Relaxed surfaces of Cr4Zn2S5GeMn3Se3 (P31m)

Miller indices refer to the conventional cell with roughly a = 6.4 Å, c = 9.1 Å. A slab's termination, or an adsorbate's site, needn't be the most stable one. Unless it was free, the lattice is the bulk crystal's, which may come from another functional.

A (2-1-11) slab (16 Cr, 4 Ge, 12 Mn, 20 S, 12 Se and 8 Zn atoms, net moment 112 μB), relaxed in r2SCAN with the first 27 atoms held:
72
Lattice="11.0247 0 0 5.5124 9.5518 0 0 0 26.2047" pbc="T T F"
Se 5.512 6.658 11.114
Se 9.183 6.655 11.12
Se 12.866 6.655 11.12
Mn 3.683 4.748 11.574
Mn 7.342 4.748 11.574
Mn 11.025 4.753 11.561
S 1.837 2.972 12.067
Ge 5.512 3.027 12.086
S 9.187 2.972 12.067
Cr 3.688 1.301 12.593
Cr 7.337 1.301 12.593
Cr 11.025 1.294 12.614
S 7.302 9.114 13.141
S 11.025 9.142 13.063
S 14.748 9.114 13.141
Cr 5.512 7.4 13.631
Zn 9.187 7.431 13.642
Zn 12.862 7.431 13.642
Se 3.671 5.595 14.121
Se 7.354 5.595 14.121
Se 11.025 5.597 14.115
Mn 5.512 3.693 14.562
Mn 9.195 3.688 14.575
Mn 12.854 3.688 14.575
S 3.675 1.911 15.067
S 7.35 1.911 15.067
Ge 11.025 1.967 15.087
S 1.834 1.45 7.271
S 9.191 1.45 7.271
Cr 5.512 9.447 7.588
Zn 8.947 9.496 7.742
Zn 13.103 9.496 7.742
Se 11.025 8.28 7.791
Se 7.331 7.46 7.866
Se 14.719 7.46 7.866
Mn 5.512 5.706 8.696
Mn 9.104 5.701 8.707
Mn 12.946 5.701 8.707
Ge 11.025 4.086 8.94
S 3.724 3.967 9.162
S 7.301 3.967 9.162
Cr 1.777 2.297 9.52
Cr 9.248 2.297 9.52
Cr 5.512 2.317 9.694
S 11.025 0.585 10.18
S 3.699 0.628 10.255
S 7.325 0.628 10.255
Zn 7.299 8.346 10.271
Zn 14.751 8.346 10.271
Cr 11.025 8.495 10.541
Cr 1.818 0.209 15.537
Cr 9.207 0.209 15.537
Cr 5.512 0.265 15.625
S 5.512 8.245 15.835
S 9.36 8.112 15.959
S 12.69 8.112 15.959
Cr 11.025 6.345 16.668
Se 9.169 4.516 17.25
Se 12.881 4.516 17.25
Se 5.512 4.269 17.292
Mn 3.659 2.523 17.533
Mn 7.366 2.523 17.533
Mn 11.025 2.664 17.521
S 1.796 0.755 17.944
S 9.229 0.755 17.944
Zn 3.748 6.356 17.968
Zn 7.277 6.356 17.968
Ge 5.512 0.94 18.25
Cr 5.512 8.467 18.188
Cr 9.188 8.735 18.28
Cr 12.861 8.735 18.28
S 11.025 7.297 18.824

A (2-1-11) slab (16 Cr, 4 Ge, 12 Mn, 20 S, 12 Se and 8 Zn atoms, net moment 116 μB), relaxed in r2SCAN with the first 30 atoms held:
72
Lattice="11.0247 0 0 5.5124 9.5518 0 0 0 26.7317" pbc="T T F"
Cr 11.025 6.339 11.158
Zn 7.35 6.37 11.169
Zn 14.7 6.37 11.169
Se 5.512 4.537 11.641
Se 9.183 4.535 11.647
Se 12.866 4.535 11.647
Mn 3.683 2.628 12.101
Mn 7.342 2.628 12.101
Mn 11.025 2.632 12.088
S 1.837 0.851 12.594
Ge 5.512 0.906 12.613
S 9.187 0.851 12.594
Cr 5.512 8.725 13.141
Cr 9.2 8.732 13.12
Cr 12.849 8.732 13.12
S 11.025 7.021 13.59
S 7.302 6.994 13.668
S 14.748 6.994 13.668
Cr 5.512 5.279 14.158
Zn 9.187 5.31 14.169
Zn 12.862 5.31 14.169
Se 3.671 3.474 14.648
Se 7.354 3.474 14.648
Se 11.025 3.476 14.642
Mn 1.829 1.567 15.102
Mn 5.512 1.572 15.089
Mn 9.195 1.567 15.102
S 9.187 9.342 15.594
S 12.862 9.342 15.594
Ge 5.512 9.398 15.614
Cr 11.025 0.689 7.425
S 7.375 8.812 7.761
S 14.675 8.812 7.761
Cr 5.512 7.196 8.138
Se 3.717 5.302 8.329
Se 7.308 5.302 8.329
Se 11.025 5.989 8.398
Zn 8.915 7.195 8.437
Zn 13.135 7.195 8.437
Mn 5.512 3.601 9.223
Mn 9.097 3.652 9.184
Mn 12.953 3.652 9.184
Ge 11.025 2.04 9.499
S 3.717 1.875 9.658
S 7.308 1.875 9.658
Cr 1.81 0.196 10.066
Cr 9.215 0.196 10.066
Cr 5.512 0.238 10.201
S 5.512 8.009 10.704
S 9.226 8.068 10.742
S 12.824 8.068 10.742
Cr 7.305 7.66 16.169
Cr 11.025 7.705 16.213
Cr 14.744 7.66 16.169
S 5.512 5.918 16.517
S 9.237 5.915 16.585
S 12.813 5.915 16.585
Zn 3.695 4.053 17.072
Zn 7.33 4.053 17.072
Cr 11.025 4.277 17.252
Se 1.814 2.453 17.738
Se 9.211 2.453 17.738
Se 5.512 2.413 17.799
Mn 3.612 0.533 18.03
Mn 7.412 0.533 18.03
Mn 11.025 0.348 18.087
S 7.457 8.373 18.497
S 14.593 8.373 18.497
Ge 11.025 8.653 18.843
Cr 9.353 6.836 18.853
Cr 12.697 6.836 18.853
S 11.025 5.267 19.419

A (2-1-12) slab (16 Cr, 4 Ge, 12 Mn, 20 S, 12 Se and 8 Zn atoms, net moment 116 μB), relaxed in r2SCAN with the first 36 atoms held:
72
Lattice="11.0247 0 0 0 11.0283 0 0 0 22.2092" pbc="T T F"
S 1.837 1.655 9.741
S 9.187 1.655 9.741
Mn 0 3.507 9.739
Ge 5.512 1.703 9.774
Mn 3.683 3.499 9.75
Mn 7.342 3.499 9.75
Se 1.842 5.457 9.833
Se 5.512 5.462 9.827
Se 9.183 5.457 9.833
S 1.79 9.111 9.847
S 9.235 9.111 9.847
S 5.512 9.159 9.78
Cr 0 10.92 9.811
Cr 3.688 10.933 9.793
Cr 7.337 10.933 9.793
Cr 0 7.327 9.852
Zn 3.675 7.354 9.871
Zn 7.35 7.354 9.871
Mn 1.829 1.662 12.349
Mn 5.512 1.67 12.338
Mn 9.195 1.662 12.349
S 3.675 10.847 12.34
S 7.35 10.847 12.34
Se 0 3.625 12.426
Se 3.671 3.621 12.432
Se 7.354 3.621 12.432
S 0 7.322 12.379
S 3.723 7.274 12.446
S 7.302 7.274 12.446
Cr 1.825 9.096 12.392
Cr 5.512 9.083 12.41
Cr 9.2 9.096 12.392
Ge 0 10.895 12.373
Zn 1.837 5.517 12.47
Cr 5.512 5.491 12.451
Zn 9.187 5.517 12.47
Ge 0 3.551 6.986
Se 3.67 7.329 7.092
Se 7.354 7.329 7.092
Cr 1.804 1.764 7.226
Cr 9.221 1.764 7.226
S 3.71 3.505 7.182
S 7.315 3.505 7.182
Mn 1.826 5.344 7.232
Mn 9.199 5.344 7.232
Mn 5.512 5.375 7.236
Se 0 7.362 7.161
Cr 5.512 9.185 7.228
S 0 10.954 7.21
Cr 5.512 1.725 7.264
S 3.715 10.937 7.318
S 7.31 10.937 7.318
Zn 1.805 9.217 7.399
Zn 9.22 9.217 7.399
Zn 3.673 3.655 14.924
Zn 7.352 3.655 14.924
S 5.512 5.498 14.931
Cr 0 7.267 14.934
S 1.809 9.031 14.877
S 9.216 9.031 14.877
Mn 0 10.895 14.889
Mn 3.713 10.861 14.903
Mn 7.312 10.861 14.903
S 1.784 5.481 14.972
S 9.241 5.481 14.972
Cr 3.686 7.312 14.965
Cr 7.338 7.312 14.965
Cr 0 3.697 15.077
Ge 5.512 9.083 15.144
Se 1.855 1.79 15.173
Se 5.512 1.805 15.152
Se 9.17 1.79 15.173

A (10-12) slab (12 Cr, 3 Ge, 9 Mn, 15 S, 9 Se and 6 Zn atoms, net moment 85 μB), relaxed in r2SCAN with the first 18 atoms held:
54
Lattice="6.3651 0 0 0 14.2357 0 0 0 23.7419" pbc="T T F"
Mn 5.309 10.776 10.627
Cr 1.053 6.104 10.685
Ge 0 8.44 10.66
Se 4.246 13.244 10.738
Cr 3.183 1.408 10.764
S 2.149 3.713 10.758
S 3.183 6.98 11.777
Mn 2.113 9.359 11.785
S 5.249 2.327 11.89
Cr 4.236 4.662 11.863
Se 1.063 11.827 11.895
Zn 0 0.005 11.952
S 0 5.557 12.939
Mn 5.309 7.942 12.942
S 2.149 0.941 13.022
Cr 1.076 3.248 13.018
Se 4.239 10.401 13.06
Zn 3.183 12.818 13.115
Se 1.018 3.588 6.548
Ge 3.774 12.161 6.796
S 5.427 7.897 7.386
Mn 3.029 0.109 7.542
Cr 6.348 5.709 7.492
S 0.694 11.012 7.812
Cr 4.847 10.195 7.888
Zn 0.037 2.118 8.055
Se 4.073 2.156 8.391
Zn 2.497 4.083 8.389
Cr 1.122 8.711 8.386
S 2.193 6.465 8.537
Mn 5.548 12.762 8.556
Se 1.057 0.253 9.192
Mn 2.563 11.915 9.161
Cr 4.322 7.392 9.531
S 3.151 9.535 9.485
S 5.408 5.282 9.668
Cr 4.226 1.845 14.11
Mn 2.238 6.535 14.056
Ge 3.211 4.198 14.157
S 5.381 13.777 14.199
Cr 6.322 11.458 14.372
Se 1.274 9.052 14.612
S 6.341 2.639 15.119
Cr 1.071 0.449 15.263
Mn 5.366 4.952 15.328
S 1.998 12.482 15.254
Zn 3.589 9.863 15.437
Se 4.279 7.444 15.491
Zn 0.269 7.502 16.097
Mn 2.006 3.523 16.243
Cr 4.041 13.3 16.213
S 3.095 1.36 16.29
S 5.102 11.202 16.468
Se 0.718 5.491 17.198

A (0001) slab (16 Cr, 4 Ge, 12 Mn, 20 S, 12 Se and 8 Zn atoms, net moment 115.9 μB), relaxed in r2SCAN with the first 42 atoms held:
72
Lattice="6.3651 0 0 0 11.0247 0 0 0 32.2921" pbc="T T F"
Cr 4.258 0 11.588
Cr 1.053 1.825 11.588
Cr 4.236 3.688 11.588
Cr 1.076 5.512 11.588
Cr 4.236 7.337 11.588
Cr 1.053 9.2 11.588
Ge 0 0 13.047
S 3.183 1.837 12.988
S 0 3.675 12.988
Ge 3.183 5.512 13.047
S 0 7.35 12.988
S 3.183 9.187 12.988
Mn 2.113 0 14.499
Mn 5.309 1.829 14.499
Mn 2.126 3.683 14.499
Mn 5.295 5.512 14.499
Mn 2.126 7.342 14.499
Mn 5.309 9.195 14.499
Se 4.239 0 16.146
Se 1.063 1.842 16.146
Se 4.246 3.671 16.146
Se 1.056 5.512 16.146
Se 4.246 7.354 16.146
Se 1.063 9.183 16.146
Cr 0 0 17.684
Zn 3.183 1.837 17.717
Zn 0 3.675 17.717
Cr 3.183 5.512 17.684
Zn 0 7.35 17.717
Zn 3.183 9.187 17.717
S 2.066 0 19.138
S 5.332 1.79 19.138
S 2.149 3.723 19.138
S 5.249 5.512 19.138
S 2.149 7.302 19.138
S 5.332 9.235 19.138
Cr 4.258 0 20.594
Cr 1.053 1.825 20.594
Cr 4.236 3.688 20.594
Cr 1.076 5.512 20.594
Cr 4.236 7.337 20.594
Cr 1.053 9.2 20.594
Se 4.239 0.335 7.002
Se 4.724 4.263 7.018
Se 0.658 9.097 7.121
Zn 3.529 2.386 7.918
Zn 2.511 10.21 8.038
Cr 6.106 10.98 8.704
Zn 6.206 3.72 8.781
Cr 3.408 5.353 8.896
Zn 0.257 7.693 8.981
S 2.027 3.418 9.436
S 5.482 5.818 10.031
S 5.383 1.795 10.213
S 2.249 7.095 10.172
S 1.927 10.947 10.222
S 5.323 9.214 10.37
S 0.018 3.66 21.83
S 3.083 9.367 21.924
S 3.403 1.838 22.015
S 0.041 7.407 21.991
Ge 6.334 10.947 22.087
Ge 3.208 5.441 22.205
Mn 5.101 9.162 23.345
Mn 2.114 0.184 23.354
Mn 5.52 1.918 23.352
Mn 1.68 3.932 23.728
Mn 1.974 7.124 23.732
Mn 4.989 6.143 23.933
Se 1.069 1.765 24.952
Se 3.845 8.061 25.148
Se 0.644 5.617 25.246
